Relaxed structures from a DFT study of Sc in place of Al paired with Sc in place of Al at the 180° domain wall on (21-30) in wurtzite AlN

They can include metastable forms and reference structures, such as a clean host or a free molecule. Learned potentials proposed many of the starting structures, and made any amorphous part.

The defect with the wall at one place (Al106N108Sc2), relaxed in r2SCAN+rVV10:
216
Lattice="9.9454 0 0 0 8.2116 0 -0.0002 2.931 27.5021" pbc="T T T"
N 2.641 0.239 0.387
N 7.611 0.242 0.391
Al 4.554 0.251 0.392
Al 9.524 0.253 0.4
N 0.156 1.979 0.735
Al 2.069 1.967 0.732
N 5.124 1.981 0.726
Al 7.038 1.97 0.731
N 2.636 5.526 1.408
Al 4.556 5.529 1.416
N 7.607 5.529 1.413
Al 9.526 5.529 1.425
N 0.167 7.277 1.723
Al 2.052 7.271 1.711
N 5.138 7.277 1.719
Al 7.023 7.272 1.713
N 2.651 2.59 2.398
Al 4.539 2.587 2.392
N 7.622 2.591 2.399
Al 9.512 2.588 2.396
N 0.165 4.339 2.739
Al 2.055 4.345 2.728
N 5.136 4.339 2.735
Al 7.026 4.345 2.73
N 2.646 7.867 3.405
Al 4.541 7.869 3.41
N 7.618 7.868 3.407
Al 9.514 7.869 3.412
N 0.16 1.413 3.747
Al 2.056 1.412 3.747
N 5.133 1.413 3.745
Al 7.029 1.412 3.747
N 2.647 4.932 4.42
Al 4.542 4.931 4.424
N 7.619 4.932 4.422
Al 9.514 4.931 4.426
N 0.16 6.689 4.755
Al 2.058 6.69 4.754
N 5.132 6.689 4.755
Al 7.03 6.691 4.755
N 2.647 2.001 5.435
Al 4.544 2 5.436
N 7.619 2.002 5.436
Al 9.517 2 5.435
N 0.161 3.758 5.77
Al 2.056 3.76 5.767
N 5.133 3.758 5.771
Al 7.028 3.76 5.768
N 2.646 7.277 6.445
Al 4.543 7.278 6.444
N 7.619 7.277 6.445
Al 9.516 7.279 6.442
N 0.16 0.823 6.78
Al 2.055 0.822 6.778
N 5.133 0.823 6.784
Al 7.028 0.822 6.779
Al 4.541 4.345 7.463
Al 9.514 4.345 7.461
N 2.652 4.351 7.456
N 7.623 4.351 7.457
N 0.164 6.099 7.79
Al 2.053 6.102 7.797
N 5.137 6.1 7.794
Al 7.026 6.103 7.798
N 2.655 1.414 8.467
Al 4.539 1.419 8.478
N 7.625 1.415 8.47
Al 9.511 1.42 8.472
N 0.153 3.162 8.776
Al 2.071 3.161 8.773
N 5.122 3.163 8.784
Al 7.041 3.163 8.775
N 2.641 6.706 9.464
Al 4.554 6.72 9.463
N 7.61 6.712 9.464
Al 9.525 6.722 9.455
N 0.161 8.448 9.784
Al 2.073 8.437 9.791
N 5.123 8.45 9.802
Al 7.036 8.441 9.795
Al 0.253 3.776 10.546
N 2.167 3.763 10.551
Al 5.226 3.775 10.559
N 7.138 3.766 10.551
Al 2.74 5.492 10.894
N 4.654 5.505 10.894
Al 7.712 5.495 10.892
N 9.626 5.504 10.879
N 2.172 9.05 11.566
Al 0.252 9.054 11.551
Al 5.221 9.052 11.579
N 7.137 9.052 11.567
Al 2.756 2.582 11.873
N 4.64 2.589 11.885
Al 7.724 2.583 11.871
N 9.61 2.584 11.861
Al 0.264 6.11 12.543
N 2.155 6.113 12.563
Al 5.24 6.112 12.562
N 7.13 6.115 12.563
Al 2.751 7.869 12.891
N 4.639 7.864 12.902
Al 7.724 7.873 12.886
N 9.613 7.869 12.855
Al 0.269 3.172 13.544
N 2.163 3.176 13.57
Al 5.236 3.179 13.578
N 7.13 3.176 13.565
Al 2.751 4.933 13.913
N 4.645 4.936 13.916
Al 7.722 4.929 13.909
N 9.62 4.913 13.879
Al 0.262 8.459 14.536
N 2.163 8.453 14.593
Al 5.237 8.462 14.589
N 7.123 8.468 14.578
Al 2.746 2.005 14.929
N 4.641 2.006 14.931
Al 7.723 2.01 14.921
N 9.626 2.012 14.896
Al 0.265 5.507 15.556
N 2.165 5.525 15.609
Al 5.235 5.512 15.609
N 7.122 5.505 15.602
N 9.562 7.229 15.766
Al 2.785 7.28 15.939
N 4.679 7.28 15.945
Al 7.691 7.269 15.906
Al 0.266 2.637 16.579
N 2.17 2.59 16.633
Al 5.237 2.605 16.618
N 7.119 2.611 16.604
Al 2.744 4.357 16.977
N 4.637 4.356 16.977
Al 7.726 4.358 16.968
N 9.632 4.394 16.965
Sc 0.211 7.848 17.605
N 7.173 7.848 17.647
N 2.287 7.869 17.652
Al 5.25 7.856 17.653
N 9.524 9.737 17.873
Al 2.818 9.637 17.987
N 4.715 9.636 17.99
Al 7.666 9.652 17.967
Al 0.26 4.944 18.698
N 2.166 4.934 18.683
Al 5.24 4.929 18.671
N 7.125 4.922 18.665
Al 2.779 6.692 19.03
N 4.674 6.69 19.027
Al 7.7 6.675 19.049
N 9.577 6.641 19.139
Sc 0.211 10.209 19.729
N 2.288 10.204 19.696
Al 5.25 10.21 19.711
N 7.173 10.203 19.718
Al 2.783 3.768 20.044
N 4.678 3.768 20.045
Al 7.698 3.787 20.056
N 9.573 3.892 20.098
N 2.168 7.268 20.727
Al 5.236 7.262 20.733
N 7.116 7.252 20.74
Al 0.26 7.224 20.794
Al 2.782 9.024 21.072
N 4.677 9.028 21.072
Al 7.695 9.003 21.102
N 9.568 8.924 21.202
N 2.166 4.336 21.74
Al 5.236 4.343 21.752
N 7.124 4.341 21.76
Al 0.264 4.356 21.784
Al 2.75 6.097 22.091
N 4.641 6.098 22.09
Al 7.726 6.094 22.102
N 9.62 6.083 22.156
Al 0.261 9.593 22.817
N 2.164 9.612 22.762
Al 5.235 9.618 22.775
N 7.124 9.619 22.785
Al 2.749 3.164 23.096
N 4.643 3.167 23.099
Al 7.724 3.163 23.102
N 9.623 3.153 23.112
Al 0.265 6.686 23.818
N 2.162 6.682 23.785
Al 5.235 6.686 23.78
N 7.13 6.685 23.788
Al 2.753 8.439 24.119
N 4.646 8.442 24.123
Al 7.725 8.44 24.129
N 9.62 8.436 24.17
Al 0.265 3.748 24.808
N 2.156 3.755 24.789
Al 5.239 3.751 24.796
N 7.13 3.757 24.794
Al 2.755 5.507 25.138
N 4.644 5.506 25.131
Al 7.725 5.509 25.142
N 9.614 5.5 25.152
Al 0.271 9.038 25.845
N 2.156 9.032 25.812
Al 5.24 9.038 25.819
N 7.124 9.033 25.818
Al 2.739 10.78 26.112
N 4.657 10.783 26.119
Al 7.71 10.781 26.117
N 9.63 10.782 26.131
Al 0.253 6.126 26.813
N 2.168 6.114 26.804
Al 5.226 6.128 26.799
N 7.139 6.117 26.806
Al 2.741 7.844 27.137
Al 7.712 7.846 27.142
N 4.653 7.857 27.142
N 9.627 7.854 27.158

The defect with the wall at one place (Al106N108Sc2), relaxed in r2SCAN+rVV10:
216
Lattice="9.9454 0 0 0 8.2116 0 -0.0002 2.931 27.5021" pbc="T T T"
N 2.648 0.247 0.358
N 7.618 0.244 0.357
Al 4.56 0.256 0.366
Al 9.533 0.257 0.353
N 0.159 1.985 0.686
Al 2.074 1.976 0.699
N 5.131 1.987 0.701
Al 7.046 1.973 0.701
N 2.648 5.533 1.374
Al 4.564 5.533 1.386
N 7.613 5.531 1.373
Al 9.534 5.535 1.359
N 0.175 7.277 1.669
Al 2.061 7.276 1.678
N 5.146 7.282 1.692
Al 7.029 7.275 1.68
Al 9.522 2.591 2.35
N 2.656 2.596 2.37
Al 4.546 2.593 2.368
N 7.631 2.594 2.37
N 0.172 4.349 2.662
N 5.146 4.345 2.709
Al 7.035 4.35 2.698
Al 2.061 4.354 2.693
N 2.655 7.869 3.372
Al 4.55 7.871 3.385
N 7.622 7.869 3.377
Al 9.516 7.865 3.352
N 0.166 1.394 3.686
Al 2.063 1.41 3.716
N 5.141 1.417 3.723
Al 7.035 1.414 3.72
Al 9.524 4.94 4.343
N 2.662 4.949 4.385
Al 4.548 4.943 4.396
N 7.623 4.934 4.399
N 0.16 6.704 4.702
Al 2.063 6.702 4.728
N 5.145 6.699 4.738
Al 7.039 6.697 4.736
N 2.663 1.986 5.409
Al 4.551 1.993 5.416
N 7.62 2.006 5.415
Al 9.521 1.988 5.362
N 0.223 3.71 5.572
Al 2.094 3.75 5.713
Al 7 3.761 5.746
N 5.106 3.761 5.751
N 2.667 7.304 6.411
Al 4.548 7.297 6.425
N 7.616 7.283 6.44
Al 9.519 7.33 6.386
Al 2.06 0.839 6.776
N 5.148 0.837 6.784
Al 7.042 0.838 6.784
N 0.154 0.875 6.772
Sc 9.574 4.328 7.412
N 2.612 4.329 7.454
Al 4.537 4.337 7.459
N 7.498 4.35 7.458
N 0.261 6.218 7.68
Al 2.119 6.133 7.774
N 5.07 6.117 7.797
Al 6.968 6.118 7.794
N 2.66 1.403 8.472
Al 4.545 1.41 8.479
N 7.62 1.415 8.49
Al 9.526 1.425 8.505
N 5.111 3.171 8.834
Al 7.006 3.173 8.837
N 0.209 3.122 8.946
Al 2.085 3.156 8.856
N 2.612 6.684 9.525
Al 4.536 6.691 9.519
N 7.497 6.685 9.503
Sc 9.574 6.69 9.537
Al 2.087 8.48 9.863
N 5.107 8.461 9.852
Al 7.002 8.461 9.852
N 0.212 8.585 9.905
N 2.669 3.733 10.548
Al 4.549 3.743 10.541
N 7.617 3.749 10.535
Al 9.525 3.705 10.602
Al 2.09 5.484 10.91
N 5.109 5.509 10.879
Al 7.003 5.506 10.879
N 0.217 5.405 11.011
N 7.619 9.029 11.547
N 2.662 9.034 11.568
Al 4.55 9.036 11.56
Al 9.521 9.049 11.591
Al 2.059 2.575 11.909
N 5.144 2.579 11.897
Al 7.035 2.578 11.899
N 0.165 2.564 11.963
N 2.662 6.1 12.593
Al 4.551 6.099 12.582
N 7.621 6.093 12.57
Al 9.525 6.074 12.625
N 0.162 7.846 12.92
Al 2.062 7.856 12.91
N 5.142 7.859 12.907
Al 7.036 7.856 12.904
N 2.655 3.166 13.596
Al 4.55 3.167 13.588
N 7.623 3.164 13.593
Al 9.52 3.168 13.626
Al 2.06 4.921 13.937
N 5.139 4.923 13.93
Al 7.032 4.92 13.927
N 0.165 4.917 13.979
N 2.655 8.45 14.601
Al 4.546 8.444 14.603
N 7.629 8.448 14.596
Al 9.521 8.442 14.616
Al 2.06 1.99 14.949
N 5.142 1.987 14.938
Al 7.03 1.988 14.946
N 0.171 1.981 14.96
N 2.661 5.514 15.626
Al 4.545 5.519 15.626
N 7.629 5.513 15.62
Al 9.514 5.519 15.653
N 0.155 7.263 15.939
Al 2.075 7.262 15.925
N 5.128 7.265 15.926
Al 7.046 7.262 15.92
N 2.646 2.599 16.614
Al 4.559 2.609 16.607
N 7.617 2.595 16.612
Al 9.532 2.607 16.621
Al 2.073 4.328 16.949
N 5.132 4.338 16.949
Al 7.044 4.325 16.945
N 0.158 4.335 16.966
Al 0.261 7.876 17.71
N 2.174 7.866 17.701
Al 5.231 7.875 17.702
N 7.144 7.862 17.697
Al 2.747 9.594 18.041
N 4.661 9.605 18.036
Al 7.716 9.591 18.041
N 9.629 9.603 18.045
Al 0.26 4.941 18.735
N 2.178 4.941 18.722
Al 5.229 4.941 18.725
N 7.149 4.939 18.718
Al 2.762 6.685 19.022
N 4.647 6.689 19.029
Al 7.733 6.683 19.02
N 9.618 6.689 19.032
Al 0.273 10.212 19.706
N 2.163 10.215 19.708
Al 5.246 10.212 19.702
N 7.134 10.214 19.708
Al 2.759 3.758 20.039
N 4.649 3.752 20.044
Al 7.73 3.757 20.038
N 9.62 3.751 20.048
Al 0.271 7.282 20.722
N 2.167 7.28 20.716
Al 5.244 7.281 20.72
N 7.139 7.28 20.715
Al 2.756 9.036 21.057
N 4.652 9.037 21.055
Al 7.729 9.036 21.056
N 9.625 9.037 21.056
Al 0.271 4.343 21.735
N 2.166 4.345 21.731
Al 5.243 4.343 21.733
N 7.138 4.344 21.73
Al 2.755 6.103 22.064
N 4.653 6.101 22.064
Al 7.727 6.103 22.063
N 9.625 6.101 22.064
Al 0.269 9.624 22.744
N 2.166 9.626 22.745
Al 5.241 9.624 22.745
N 7.138 9.625 22.744
Al 2.757 3.172 23.077
N 4.652 3.171 23.08
Al 7.729 3.172 23.076
N 9.624 3.171 23.079
Al 0.27 6.691 23.752
N 2.166 6.69 23.755
Al 5.242 6.691 23.754
N 7.139 6.689 23.754
Al 2.757 8.446 24.088
N 4.652 8.447 24.093
Al 7.73 8.445 24.087
N 9.625 8.447 24.089
Al 0.271 3.758 24.77
N 2.162 3.764 24.766
Al 5.244 3.757 24.772
N 7.133 3.763 24.765
Al 2.759 5.515 25.107
N 4.648 5.512 25.103
Al 7.732 5.514 25.107
N 9.621 5.511 25.099
Al 0.274 9.044 25.781
N 2.16 9.039 25.779
Al 5.246 9.043 25.787
N 7.13 9.037 25.776
Al 2.744 10.786 26.085
N 4.664 10.787 26.093
Al 7.714 10.784 26.082
N 9.632 10.786 26.085
Al 0.26 6.134 26.764
N 2.175 6.124 26.773
Al 5.231 6.132 26.771
N 7.144 6.118 26.773
Al 7.712 7.849 27.1
Al 2.748 7.853 27.104
N 4.662 7.862 27.111
N 9.625 7.861 27.093

The defect with the wall at one place (Al106N108Sc2), relaxed in r2SCAN+rVV10:
216
Lattice="9.9454 0 0 0 8.2116 0 -0.0002 2.931 27.5021" pbc="T T T"
N 2.641 0.242 0.372
N 7.612 0.243 0.372
Al 4.554 0.253 0.378
Al 9.526 0.254 0.377
N 0.154 1.982 0.711
Al 2.068 1.97 0.714
N 5.125 1.983 0.711
Al 7.039 1.971 0.714
N 2.637 5.53 1.392
Al 4.556 5.531 1.4
N 7.609 5.53 1.392
Al 9.528 5.532 1.399
N 0.167 7.279 1.7
Al 2.052 7.274 1.695
N 5.139 7.279 1.703
Al 7.024 7.274 1.694
N 2.651 2.592 2.381
Al 4.54 2.59 2.377
N 7.623 2.593 2.381
Al 9.512 2.59 2.374
N 0.165 4.341 2.715
Al 2.055 4.347 2.711
N 5.138 4.342 2.718
Al 7.027 4.347 2.711
N 2.646 7.87 3.389
Al 4.541 7.871 3.393
N 7.618 7.871 3.387
Al 9.514 7.872 3.388
N 0.16 1.416 3.725
Al 2.057 1.414 3.73
N 5.133 1.416 3.73
Al 7.029 1.415 3.73
N 2.648 4.932 4.404
Al 4.543 4.932 4.408
N 7.619 4.934 4.404
Al 9.515 4.932 4.403
N 0.162 6.69 4.724
Al 2.059 6.691 4.736
N 5.132 6.691 4.737
Al 7.029 6.694 4.733
N 2.647 2.003 5.42
Al 4.545 2.002 5.421
N 7.619 2.005 5.419
Al 9.517 2.003 5.413
N 0.159 3.761 5.75
Al 2.055 3.761 5.751
N 5.135 3.761 5.757
Al 7.031 3.763 5.754
N 2.647 7.277 6.428
Al 4.541 7.281 6.426
N 7.619 7.281 6.421
Al 9.516 7.279 6.406
N 0.16 0.82 6.752
Al 2.055 0.82 6.762
N 5.134 0.825 6.769
Al 7.028 0.825 6.761
Al 4.541 4.348 7.448
Al 9.518 4.346 7.447
N 2.652 4.352 7.441
N 7.625 4.355 7.449
N 0.166 6.108 7.75
Al 2.056 6.104 7.786
N 5.134 6.103 7.774
Al 7.019 6.111 7.773
Al 9.515 1.413 8.443
N 2.657 1.404 8.455
Al 4.537 1.419 8.462
N 7.627 1.419 8.452
N 0.172 3.141 8.741
Al 2.087 3.154 8.757
N 5.114 3.165 8.773
Al 7.036 3.163 8.764
Al 4.572 6.725 9.448
N 7.577 6.737 9.438
Al 9.493 6.736 9.395
N 2.655 6.698 9.457
Al 2.082 8.43 9.788
N 0.166 8.453 9.768
N 5.111 8.463 9.799
Al 7.023 8.464 9.786
N 7.124 3.748 10.546
Al 0.256 3.75 10.503
N 2.176 3.758 10.544
Al 5.223 3.761 10.555
N 9.57 5.442 10.707
Al 7.678 5.486 10.844
Al 2.788 5.48 10.883
N 4.698 5.508 10.88
Al 0.251 9.1 11.531
N 2.178 9.044 11.574
Al 5.219 9.07 11.576
N 7.118 9.079 11.558
Al 2.746 2.587 11.89
N 4.627 2.599 11.902
Al 7.729 2.597 11.886
N 9.623 2.633 11.89
Sc 0.216 6.094 12.514
N 2.285 6.107 12.57
Al 5.254 6.099 12.57
N 7.168 6.096 12.566
N 9.516 7.975 12.793
Al 2.816 7.874 12.902
N 4.707 7.872 12.915
Al 7.665 7.895 12.883
Al 0.26 3.188 13.623
N 2.164 3.173 13.601
Al 5.241 3.174 13.597
N 7.125 3.167 13.587
N 4.673 4.933 13.947
Al 2.777 4.93 13.951
Al 7.701 4.918 13.968
N 9.578 4.887 14.054
Sc 0.209 8.448 14.649
N 2.285 8.442 14.616
Al 5.249 8.449 14.635
N 7.172 8.443 14.639
Al 2.78 2.007 14.963
N 4.676 2.008 14.965
Al 7.696 2.029 14.976
N 9.572 2.132 15.017
N 2.167 5.508 15.647
Al 0.259 5.466 15.712
Al 5.235 5.503 15.653
N 7.116 5.494 15.66
Al 7.694 7.245 16.022
Al 2.78 7.265 15.992
N 4.675 7.268 15.993
N 9.567 7.165 16.122
Al 0.263 2.597 16.704
N 2.165 2.576 16.661
Al 5.234 2.584 16.673
N 7.122 2.582 16.681
Al 2.749 4.337 17.012
N 4.64 4.339 17.01
Al 7.725 4.335 17.021
N 9.619 4.325 17.074
Al 0.261 7.834 17.735
N 2.163 7.852 17.681
Al 5.234 7.859 17.694
N 7.122 7.86 17.705
Al 2.746 9.615 18.02
N 4.641 9.618 18.021
Al 7.721 9.615 18.026
N 9.622 9.604 18.033
Al 0.263 4.927 18.738
N 2.161 4.926 18.705
Al 5.233 4.927 18.702
N 7.129 4.928 18.708
Al 2.75 6.684 19.043
N 4.643 6.684 19.042
Al 7.721 6.684 19.052
N 9.618 6.678 19.088
Al 0.261 10.202 19.725
N 2.159 10.204 19.713
Al 5.235 10.205 19.713
N 7.133 10.205 19.717
N 9.617 3.745 20.073
Al 2.75 3.75 20.054
N 4.646 3.751 20.052
Al 7.721 3.752 20.057
N 2.162 7.274 20.735
Al 5.234 7.273 20.732
N 7.129 7.274 20.739
Al 0.265 7.274 20.757
Al 2.75 9.033 21.068
N 4.646 9.033 21.066
Al 7.721 9.032 21.071
N 9.618 9.032 21.078
N 2.16 4.341 21.744
Al 5.235 4.34 21.743
N 7.131 4.341 21.746
Al 0.263 4.338 21.755
Al 2.75 6.098 22.083
N 4.646 6.097 22.081
Al 7.721 6.098 22.086
N 9.618 6.095 22.096
Al 0.262 9.621 22.766
N 2.16 9.621 22.759
Al 5.234 9.62 22.759
N 7.132 9.622 22.761
Al 2.751 3.168 23.092
N 4.646 3.168 23.093
Al 7.723 3.168 23.093
N 9.618 3.167 23.102
Al 0.264 6.687 23.778
N 2.16 6.686 23.772
Al 5.236 6.687 23.769
N 7.132 6.686 23.774
Al 2.752 8.443 24.104
N 4.647 8.444 24.108
Al 7.724 8.443 24.105
N 9.62 8.443 24.113
Al 0.266 3.754 24.791
N 2.156 3.76 24.781
Al 5.238 3.754 24.786
N 7.128 3.76 24.782
Al 2.754 5.511 25.125
N 4.643 5.509 25.119
Al 7.726 5.511 25.126
N 9.615 5.508 25.124
Al 0.268 9.04 25.806
N 2.154 9.035 25.795
Al 5.241 9.04 25.803
N 7.126 9.035 25.796
Al 2.738 10.782 26.099
N 4.657 10.784 26.106
Al 7.71 10.782 26.099
N 9.629 10.783 26.108
Al 0.254 6.131 26.788
N 2.168 6.119 26.79
Al 5.226 6.131 26.786
N 7.139 6.119 26.79
Al 2.74 7.849 27.121
Al 7.712 7.849 27.121
N 4.653 7.86 27.126
N 9.625 7.859 27.127

The defect with the wall at one place (Al106N108Sc2), relaxed in r2SCAN+rVV10:
216
Lattice="9.9454 0 0 0 8.2116 0 -0.0002 2.931 27.5021" pbc="T T T"
N 2.643 0.243 0.372
N 7.614 0.243 0.373
Al 4.556 0.253 0.378
Al 9.528 0.254 0.376
N 0.156 1.982 0.709
Al 2.07 1.971 0.713
N 5.127 1.982 0.711
Al 7.041 1.971 0.714
N 2.64 5.53 1.392
Al 4.559 5.531 1.401
N 7.612 5.53 1.393
Al 9.531 5.532 1.397
N 0.171 7.279 1.697
Al 2.056 7.274 1.694
N 5.143 7.279 1.704
Al 7.027 7.274 1.695
N 2.655 2.593 2.379
Al 4.543 2.59 2.376
N 7.627 2.594 2.38
Al 9.516 2.591 2.371
N 0.169 4.341 2.713
Al 2.059 4.348 2.711
N 5.141 4.342 2.72
Al 7.031 4.348 2.712
N 2.652 7.871 3.387
Al 4.546 7.871 3.395
N 7.623 7.871 3.388
Al 9.518 7.872 3.384
N 0.165 1.416 3.72
Al 2.062 1.415 3.727
N 5.138 1.416 3.729
Al 7.034 1.415 3.728
N 2.653 4.934 4.404
Al 4.548 4.933 4.41
N 7.625 4.934 4.405
Al 9.521 4.933 4.4
N 0.168 6.691 4.719
Al 2.066 6.694 4.734
N 5.138 6.692 4.741
Al 7.035 6.694 4.736
N 2.654 2.004 5.415
Al 4.55 2.002 5.419
N 7.626 2.005 5.416
Al 9.523 2.003 5.406
N 0.168 3.759 5.743
Al 2.064 3.761 5.753
N 5.14 3.76 5.76
Al 7.037 3.762 5.756
N 2.658 7.282 6.425
Al 4.554 7.28 6.434
N 7.624 7.283 6.426
Al 9.522 7.283 6.401
N 0.169 0.823 6.743
Al 2.065 0.827 6.759
N 5.141 0.829 6.768
Al 7.034 0.829 6.761
N 2.654 4.346 7.445
Al 4.551 4.348 7.449
N 7.629 4.348 7.447
Al 9.528 4.349 7.43
N 0.17 6.113 7.734
Al 2.065 6.106 7.77
N 5.144 6.105 7.788
Al 7.038 6.106 7.777
N 2.664 1.418 8.449
Al 9.522 1.405 8.43
Al 4.55 1.415 8.462
N 7.629 1.418 8.452
N 0.175 3.144 8.757
Al 2.064 3.167 8.795
N 5.145 3.17 8.803
Al 7.032 3.171 8.797
Al 9.524 6.715 9.416
N 2.677 6.696 9.461
Al 4.557 6.7 9.485
N 7.635 6.705 9.473
Al 2.092 8.442 9.774
N 5.122 8.449 9.791
N 0.174 8.456 9.757
Al 7.042 8.454 9.783
Al 9.531 3.767 10.41
N 2.657 3.763 10.466
Al 4.566 3.785 10.479
N 7.619 3.776 10.464
N 0.203 5.47 10.62
Al 2.096 5.5 10.775
N 5.15 5.52 10.823
Al 7.057 5.509 10.798
Al 0.262 9.113 11.518
N 2.18 9.043 11.563
Al 5.219 9.069 11.566
N 7.115 9.079 11.553
Al 2.737 2.569 11.919
N 4.647 2.582 11.924
Al 7.721 2.582 11.917
N 9.645 2.632 11.907
Sc 0.085 6.088 12.54
N 2.218 6.103 12.561
Al 5.244 6.105 12.607
N 7.214 6.099 12.599
N 9.511 8.004 12.791
Al 2.793 7.851 12.885
N 4.692 7.866 12.908
Al 7.664 7.909 12.89
Al 0.26 3.18 13.626
N 2.158 3.172 13.605
Al 5.233 3.174 13.594
N 7.113 3.168 13.594
Al 2.748 4.939 13.928
N 4.651 4.934 13.944
Al 7.694 4.907 13.992
N 9.563 4.859 14.086
Sc 0.215 8.447 14.649
N 2.288 8.441 14.608
N 7.155 8.446 14.64
Al 5.231 8.451 14.633
Al 2.777 2.006 14.965
N 4.67 2.011 14.968
Al 7.69 2.025 14.984
N 9.566 2.123 15.024
N 2.16 5.507 15.644
Al 0.254 5.461 15.724
Al 5.219 5.501 15.658
N 7.099 5.492 15.67
Al 7.683 7.245 16.022
Al 2.772 7.263 15.989
N 4.666 7.268 15.993
N 9.557 7.162 16.119
Al 0.256 2.594 16.707
N 2.157 2.574 16.661
Al 5.227 2.583 16.676
N 7.116 2.582 16.686
Al 2.74 4.336 17.01
N 4.631 4.337 17.013
Al 7.717 4.335 17.029
N 9.611 4.322 17.083
Al 0.252 7.833 17.734
N 2.155 7.851 17.679
Al 5.228 7.859 17.694
N 7.115 7.859 17.706
Al 2.74 9.613 18.02
N 4.635 9.616 18.023
Al 7.715 9.614 18.029
N 9.615 9.602 18.036
Al 0.258 4.926 18.743
N 2.155 4.925 18.705
Al 5.227 4.926 18.704
N 7.122 4.928 18.713
Al 2.744 6.683 19.042
N 4.637 6.684 19.042
Al 7.715 6.684 19.054
N 9.612 6.677 19.089
Al 0.256 10.2 19.727
N 2.154 10.203 19.714
Al 5.23 10.204 19.715
N 7.127 10.204 19.72
Al 2.745 3.749 20.054
N 4.641 3.75 20.053
N 9.612 3.743 20.077
Al 7.716 3.751 20.061
N 2.157 7.274 20.734
Al 5.229 7.273 20.733
N 7.125 7.274 20.74
Al 0.261 7.273 20.758
Al 2.746 9.032 21.068
N 4.642 9.032 21.068
Al 7.717 9.031 21.073
N 9.614 9.03 21.08
N 2.157 4.34 21.744
Al 5.232 4.339 21.744
N 7.127 4.341 21.748
Al 0.26 4.337 21.758
Al 2.748 6.098 22.083
N 4.643 6.097 22.082
Al 7.718 6.098 22.087
N 9.615 6.094 22.097
Al 0.26 9.621 22.767
N 2.158 9.621 22.76
Al 5.232 9.62 22.759
N 7.129 9.621 22.762
Al 2.749 3.168 23.092
N 4.644 3.167 23.094
Al 7.721 3.168 23.095
N 9.616 3.166 23.103
Al 0.262 6.686 23.778
N 2.159 6.686 23.772
Al 5.234 6.687 23.77
N 7.13 6.686 23.775
Al 2.751 8.442 24.105
N 4.646 8.443 24.109
Al 7.723 8.442 24.106
N 9.618 8.443 24.113
Al 0.265 3.754 24.792
N 2.155 3.76 24.782
Al 5.237 3.754 24.787
N 7.127 3.76 24.783
Al 2.754 5.511 25.124
N 4.642 5.509 25.119
Al 7.725 5.511 25.126
N 9.614 5.508 25.124
Al 0.269 9.04 25.805
N 2.154 9.035 25.796
Al 5.241 9.039 25.803
N 7.126 9.035 25.797
Al 2.739 10.782 26.099
N 4.657 10.783 26.107
Al 7.71 10.782 26.1
N 9.629 10.783 26.108
Al 0.255 6.131 26.787
N 2.169 6.12 26.789
Al 5.227 6.131 26.786
N 7.14 6.12 26.79
Al 2.742 7.849 27.121
Al 7.713 7.849 27.121
N 4.655 7.859 27.126
N 9.626 7.859 27.126
